Relaxed surfaces of ZnSe (P63mc)

Miller indices refer to the conventional cell with roughly a = 4.0 Å, c = 13.1 Å. A slab's termination, or an adsorbate's site, needn't be the most stable one. Unless it was free, the lattice is the bulk crystal's, which may come from another functional.

A (11-20) slab (24 Se and 24 Zn atoms), relaxed in r2SCAN+rVV10:
48
Lattice="6.9019 0 0 0 13.0547 0 0 0 23.902" pbc="T T F"
Se 6.788 2.476 6.771
Se 2.363 5.687 6.828
Se 0.114 9.004 6.771
Se 4.538 12.214 6.828
Zn 6.579 0.214 7.434
Zn 0.323 6.742 7.434
Zn 1.916 3.453 7.489
Zn 4.985 9.981 7.489
Zn 5.773 3.215 8.847
Zn 1.129 9.742 8.847
Zn 3.421 6.454 8.863
Zn 3.48 12.982 8.863
Se 3.456 2.388 8.993
Se 5.741 5.67 8.98
Se 3.446 8.915 8.993
Se 1.161 12.198 8.98
Se 6.891 2.399 10.905
Se 2.303 5.665 10.924
Se 0.011 8.927 10.905
Se 4.599 12.192 10.924
Zn 2.303 3.208 11.005
Zn 6.896 6.48 10.995
Zn 4.599 9.735 11.005
Zn 0.006 13.007 10.995
Zn 5.754 3.208 12.897
Zn 3.445 6.48 12.907
Zn 1.148 9.735 12.897
Zn 3.457 13.007 12.907
Se 3.44 2.399 12.997
Se 5.754 5.665 12.978
Se 3.462 8.927 12.997
Se 1.148 12.192 12.978
Se 0.005 2.388 14.909
Se 2.29 5.67 14.922
Se 6.897 8.915 14.909
Se 4.612 12.198 14.922
Zn 6.872 6.454 15.039
Zn 0.029 12.982 15.039
Zn 2.322 3.215 15.055
Zn 4.58 9.742 15.055
Zn 5.367 3.453 16.413
Zn 1.535 9.981 16.413
Zn 3.128 0.214 16.468
Zn 3.774 6.742 16.468
Se 3.337 2.476 17.131
Se 5.814 5.687 17.074
Se 3.565 9.004 17.131
Se 1.087 12.214 17.074

A (10-13) slab (16 Se and 16 Zn atoms), relaxed in r2SCAN+rVV10 with the first 16 atoms held:
32
Lattice="3.9848 0 0 1.9924 16.6615 0 0 0 23.6855" pbc="T T F"
Se 1.992 6.016 9.674
Zn 3.985 15.345 9.732
Se 1.992 9.999 9.896
Se 1.992 13.99 10.125
Zn 3.985 1.954 10.857
Zn 3.985 5.942 11.084
Se 1.992 0.596 11.248
Zn 3.985 9.928 11.308
Se 3.985 3.872 12.378
Zn 1.992 13.201 12.436
Se 3.985 7.854 12.6
Se 3.985 11.845 12.828
Zn 3.985 16.472 13.561
Zn 1.992 3.798 13.787
Zn 1.992 7.783 14.012
Se 1.992 15.113 13.952
Se 3.985 9.059 6.824
Se 3.985 11.493 7.085
Se 3.985 15.822 7.285
Zn 3.985 0.354 7.575
Zn 1.992 8.399 8.179
Se 3.985 2.638 8.398
Zn 1.992 11.992 8.573
Zn 1.992 3.895 8.738
Se 1.992 1.661 15.081
Zn 3.985 10.854 15.225
Se 1.992 5.727 15.299
Se 1.992 9.561 15.606
Zn 1.992 13.635 15.885
Zn 3.985 2.494 16.27
Zn 3.985 4.804 16.373
Se 3.985 12.799 16.786

A (21-30) slab (32 Se and 32 Zn atoms), relaxed in r2SCAN+rVV10:
64
Lattice="10.5428 0 0 0 13.0547 0 0 0 23.9399" pbc="T T F"
Se 0.693 12.233 6.826
Se 2.934 2.477 7.206
Se 3.186 9.005 7.26
Zn 1.099 10.051 7.554
Se 5.363 5.675 7.741
Zn 2.595 0.21 7.776
Zn 3.262 6.752 7.947
Se 7.464 12.27 8.06
Zn 4.797 3.427 8.277
Se 9.704 2.462 8.49
Zn 9.716 0.04 8.568
Se 9.792 8.941 8.681
Zn 7.665 10.092 8.807
Zn 1.407 3.058 9.023
Se 1.537 5.599 9.156
Zn 9.974 6.651 9.273
Zn 3.761 9.746 9.508
Se 3.792 12.197 9.566
Zn 6.005 6.412 9.948
Zn 6.103 12.993 9.908
Se 6.064 2.386 10.024
Se 6.017 8.886 10.03
Zn 8.416 3.116 10.368
Se 8.261 5.606 10.497
Se 10.528 12.21 10.81
Zn 0.024 9.773 10.953
Se 2.249 2.395 11.279
Se 2.278 8.902 11.302
Zn 2.256 13 11.285
Zn 2.271 6.444 11.379
Zn 4.53 3.19 11.732
Se 4.544 5.653 11.784
Zn 6.766 9.718 12.208
Se 6.752 12.181 12.156
Se 9.018 2.375 12.638
Zn 9.024 12.971 12.56
Zn 9.04 6.473 12.655
Se 9.047 8.922 12.661
Zn 0.729 3.245 12.987
Se 0.768 5.682 13.13
Se 3.035 12.134 13.443
Zn 2.88 9.644 13.572
Se 5.278 2.359 13.91
Se 5.232 8.913 13.916
Zn 5.193 6.466 14.032
Zn 5.291 12.94 13.992
Zn 7.535 3.218 14.432
Se 7.504 5.67 14.374
Zn 1.322 0.124 14.667
Se 9.759 12.126 14.784
Zn 9.889 9.586 14.917
Zn 3.631 3.564 15.133
Se 1.503 2.413 15.259
Zn 1.58 6.568 15.372
Se 1.592 8.99 15.449
Zn 6.499 9.955 15.662
Se 3.832 5.743 15.879
Zn 8.034 0.224 15.993
Zn 8.701 6.738 16.164
Se 5.933 12.203 16.199
Zn 10.196 3.523 16.386
Se 8.109 2.477 16.68
Se 8.362 9.004 16.734
Se 0.06 5.706 17.114

A (20-23) slab (28 Se and 28 Zn atoms), relaxed in r2SCAN+rVV10 with the first 20 atoms held:
56
Lattice="3.9848 0 0 1.9924 28.0871 0 0 0 25.0335" pbc="T T F"
Se 3.985 3.614 10.946
Zn 1.992 25.546 10.98
Se 1.992 7.067 11.077
Se 3.985 10.53 11.213
Zn 1.992 14.746 11.648
Zn 3.985 18.206 11.782
Zn 1.992 21.662 11.915
Se 1.992 27.814 11.879
Se 1.992 17.021 12.55
Zn 1.992 10.866 12.584
Se 3.985 20.474 12.681
Se 1.992 23.937 12.817
Zn 1.992 0.067 13.252
Zn 3.985 3.526 13.386
Zn 1.992 6.983 13.519
Se 1.992 13.135 13.483
Se 1.992 2.342 14.154
Zn 3.985 24.274 14.188
Se 3.985 5.795 14.285
Se 1.992 9.258 14.421
Se 1.992 15.837 6.888
Se 1.992 4.738 7.669
Zn 3.985 5.987 7.659
Se 3.985 8.366 7.835
Zn 1.992 9.692 7.817
Se 1.992 11.985 7.893
Zn 3.985 15.296 8.095
Se 1.992 1.292 8.465
Zn 1.992 17.528 8.544
Zn 3.985 27.2 8.829
Zn 3.985 12.091 9.327
Zn 3.985 22.637 9.268
Se 3.985 18.504 9.366
Se 1.992 21.47 9.435
Se 3.985 25.061 9.58
Zn 3.985 1.42 10.009
Zn 1.992 4.791 10.14
Se 3.985 14.361 10.29
Zn 3.985 8.263 10.392
Zn 1.992 16.267 14.874
Zn 3.985 19.75 14.964
Zn 3.985 13.329 15.056
Se 3.985 26.573 15.097
Zn 3.985 9.61 15.705
Se 3.985 15.635 15.97
Zn 1.992 27.632 16.064
Se 1.992 19.264 16.181
Zn 1.992 21.659 16.174
Se 3.985 22.942 16.223
Zn 1.992 2.56 16.764
Zn 3.985 5.858 16.868
Se 3.985 11.709 16.913
Se 3.985 1.315 17.505
Zn 1.992 9.947 17.555
Se 1.992 4.79 17.653
Se 3.985 8.322 17.788

A (11-23) slab (48 Se and 48 Zn atoms), relaxed in r2SCAN+rVV10 with the first 36 atoms held:
96
Lattice="13.8038 0 0 3.4509 14.358 0 0 0 24.8093" pbc="T T F"
Zn 8.052 8.074 10.48
Zn 14.954 8.074 10.48
Se 2.301 3.535 10.593
Se 9.203 3.535 10.593
Zn 6.902 4.279 10.934
Zn 13.804 4.279 10.934
Se 6.902 14.091 11.044
Se 13.804 14.091 11.044
Zn 5.752 0.48 11.386
Zn 12.653 0.48 11.386
Se 8.052 10.299 11.499
Se 14.954 10.299 11.499
Zn 3.451 11.043 11.839
Zn 10.353 11.043 11.839
Se 6.902 6.497 11.95
Se 13.804 6.497 11.95
Zn 4.601 7.244 12.292
Zn 11.503 7.244 12.292
Se 5.752 2.705 12.405
Se 12.653 2.705 12.405
Zn 3.451 3.449 12.745
Zn 10.353 3.449 12.745
Se 3.451 13.262 12.855
Se 10.353 13.262 12.855
Zn 5.752 14.009 13.197
Zn 12.653 14.009 13.197
Se 4.601 9.47 13.31
Se 11.503 9.47 13.31
Zn 6.902 10.214 13.651
Zn 13.804 10.214 13.651
Se 3.451 5.668 13.761
Se 10.353 5.668 13.761
Zn 8.052 6.415 14.103
Zn 14.954 6.415 14.103
Se 2.301 1.876 14.216
Se 9.203 1.876 14.216
Se 3.114 5.584 6.914
Se 3.086 1.565 7.311
Se 10.256 2.348 7.446
Se 14.669 12.108 7.63
Se 8.101 12.061 7.767
Zn 4.765 0.11 7.929
Zn 14.876 6.118 7.912
Zn 12.452 2.13 8.196
Se 14.04 8.316 8.233
Zn 3.701 3.686 8.323
Zn 5.117 6.246 8.324
Se 6.767 8.089 8.332
Se 13.065 4.476 8.613
Zn 16.664 12.589 8.563
Se 6.051 4.078 8.717
Zn 10.175 12.422 8.821
Zn 10.628 4.423 8.872
Se 6.915 0.435 9.205
Se 13.79 0.501 9.247
Zn 11.906 8.507 9.177
Zn 4.846 8.981 9.312
Zn 9.284 1.336 9.445
Zn 2.276 1.322 9.579
Se 4.594 11.299 9.696
Se 11.651 10.884 9.795
Zn 13.935 11.893 9.843
Zn 6.996 11.912 9.912
Se 10.308 7.05 10.092
Se 3.449 7.264 10.218
Zn 13.832 2.741 14.473
Zn 6.764 2.484 14.553
Se 6.975 12.45 14.663
Se 13.982 12.511 14.654
Se 15.034 8.703 15.111
Zn 9.274 13.192 15.094
Se 8.07 8.635 15.16
Zn 16.448 13.237 15.154
Se 6.675 4.916 15.595
Zn 10.511 9.31 15.576
Zn 3.622 9.465 15.577
Se 13.84 4.98 15.756
Zn 11.429 5.539 15.948
Zn 10.833 2.133 15.956
Zn 12.17 12.111 15.956
Zn 3.835 5.437 16.142
Se 12.971 1.138 16.186
Se 6.362 0.91 16.301
Zn 13.446 7.508 16.332
Zn 6.316 7.584 16.262
Zn 5.541 12.753 16.565
Zn 1.719 1.941 16.672
Zn 8.529 4.292 16.729
Se 10.161 11.472 16.708
Se 3.474 11.601 16.713
Zn 4.319 1.569 17.201
Se 4.237 7.656 17.172
Se 11.314 7.686 17.184
Se 3.21 3.679 17.61
Se 10.554 3.854 17.597
Se 2.557 0.138 18.068

A (0001) slab (4 Se and 4 Zn atoms), relaxed in r2SCAN+rVV10 with the first 4 atoms held:
8
Lattice="3.9848 0 0 -1.9924 3.4509 0 0 0 24.5545" pbc="T T F"
Se 1.992 1.15 10.239
Zn 0 0 11.057
Se 0 0 13.497
Zn 0 2.301 14.319
Se 0 0 6.897
Zn 1.992 1.15 7.518
Zn 0 0 16.234
Se 0 2.301 16.926
